Relaxed structures: Ba2MgF6

In Ba2MgF6, every Ba atom was replaced by Ca or Ra. Each began in the structure of Ba2MgF6, and the atoms and the lattice relaxed within its symmetry.

Ba2MgF6 (I4/mmm), relaxed in PBEsol+D3(BJ) (GPAW):
{"group": "I4/mmm", "cell": {"a": 3.991, "c": 16.072}, "sites": [["Ba", "4e", 0, 0, 0.3501], ["F", "4c", 0, 0.5, 0], ["F", "4d", 0, 0.5, 0.25], ["F", "4e", 0, 0, 0.1195], ["Mg", "2a", 0, 0, 0]]}

Ba2MgF6 (I4/mmm), relaxed in OFR2 (VASP):
{"group": "I4/mmm", "cell": {"a": 4.001, "c": 16.21}, "sites": [["Ba", "4e", 0, 0, 0.3494], ["F", "4c", 0, 0.5, 0], ["F", "4d", 0, 0.5, 0.25], ["F", "4e", 0, 0, 0.1185], ["Mg", "2a", 0, 0, 0]]}

Ba2MgF6 (I4/mmm), relaxed in WC (SIESTA):
{"group": "I4/mmm", "cell": {"a": 4.044, "c": 16.15}, "sites": [["Ba", "4e", 0, 0, 0.3492], ["F", "4c", 0, 0.5, 0], ["F", "4d", 0, 0.5, 0.25], ["F", "4e", 0, 0, 0.12], ["Mg", "2a", 0, 0, 0]]}

Ca2MgF6 (I4/mmm), relaxed in PBEsol (our DFT code):
{"group": "I4/mmm", "cell": {"a": 3.8, "c": 15.251}, "sites": [["Ca", "4e", 0, 0, 0.3349], ["F", "4c", 0, 0.5, 0], ["F", "4d", 0, 0.5, 0.25], ["F", "4e", 0, 0, 0.1279], ["Mg", "2a", 0, 0, 0]]}

Ca2MgF6 (I4/mmm), relaxed in PBEsol+D3(BJ) (GPAW):
{"group": "I4/mmm", "cell": {"a": 3.776, "c": 14.949}, "sites": [["Ca", "4e", 0, 0, 0.3362], ["F", "4c", 0, 0.5, 0], ["F", "4d", 0, 0.5, 0.25], ["F", "4e", 0, 0, 0.1289], ["Mg", "2a", 0, 0, 0]]}

Ca2MgF6 (I4/mmm), relaxed in OFR2 (VASP):
{"group": "I4/mmm", "cell": {"a": 3.781, "c": 15.139}, "sites": [["Ca", "4e", 0, 0, 0.3363], ["F", "4c", 0, 0.5, 0], ["F", "4d", 0, 0.5, 0.25], ["F", "4e", 0, 0, 0.1276], ["Mg", "2a", 0, 0, 0]]}

Ca2MgF6 (I4/mmm), relaxed in WC (SIESTA):
{"group": "I4/mmm", "cell": {"a": 3.829, "c": 15.062}, "sites": [["Ca", "4e", 0, 0, 0.3353], ["F", "4c", 0, 0.5, 0], ["F", "4d", 0, 0.5, 0.25], ["F", "4e", 0, 0, 0.1295], ["Mg", "2a", 0, 0, 0]]}

Ra2MgF6 (I4/mmm), relaxed in OFR2 (VASP):
{"group": "I4/mmm", "cell": {"a": 4.077, "c": 16.618}, "sites": [["F", "4c", 0, 0.5, 0], ["F", "4d", 0, 0.5, 0.25], ["F", "4e", 0, 0, 0.1155], ["Mg", "2a", 0, 0, 0], ["Ra", "4e", 0, 0, 0.3517]]}

Ra2MgF6 (I4/mmm), held on the lattice of Ba2MgF6, relaxed in r2SCAN (our DFT code):
{"group": "I4/mmm", "cell": {"a": 4.033, "c": 16.385}, "sites": [["F", "4c", 0, 0.5, 0], ["F", "4d", 0, 0.5, 0.25], ["F", "4e", 0, 0, 0.1163], ["Mg", "2a", 0, 0, 0], ["Ra", "4e", 0, 0, 0.3532]]}

Ra2MgF6 (I4/mmm), held on the lattice of Ba2MgF6, relaxed in PBEsol (our DFT code):
{"group": "I4/mmm", "cell": {"a": 4.017, "c": 16.301}, "sites": [["F", "4c", 0, 0.5, 0], ["F", "4d", 0, 0.5, 0.25], ["F", "4e", 0, 0, 0.1175], ["Mg", "2a", 0, 0, 0], ["Ra", "4e", 0, 0, 0.3527]]}

Ra2MgF6 (I4/mmm), held on the lattice of Ba2MgF6, relaxed in OFR2 (VASP):
{"group": "I4/mmm", "cell": {"a": 4.0, "c": 16.216}, "sites": [["F", "4c", 0, 0.5, 0], ["F", "4d", 0, 0.5, 0.25], ["F", "4e", 0, 0, 0.1173], ["Mg", "2a", 0, 0, 0], ["Ra", "4e", 0, 0, 0.3533]]}
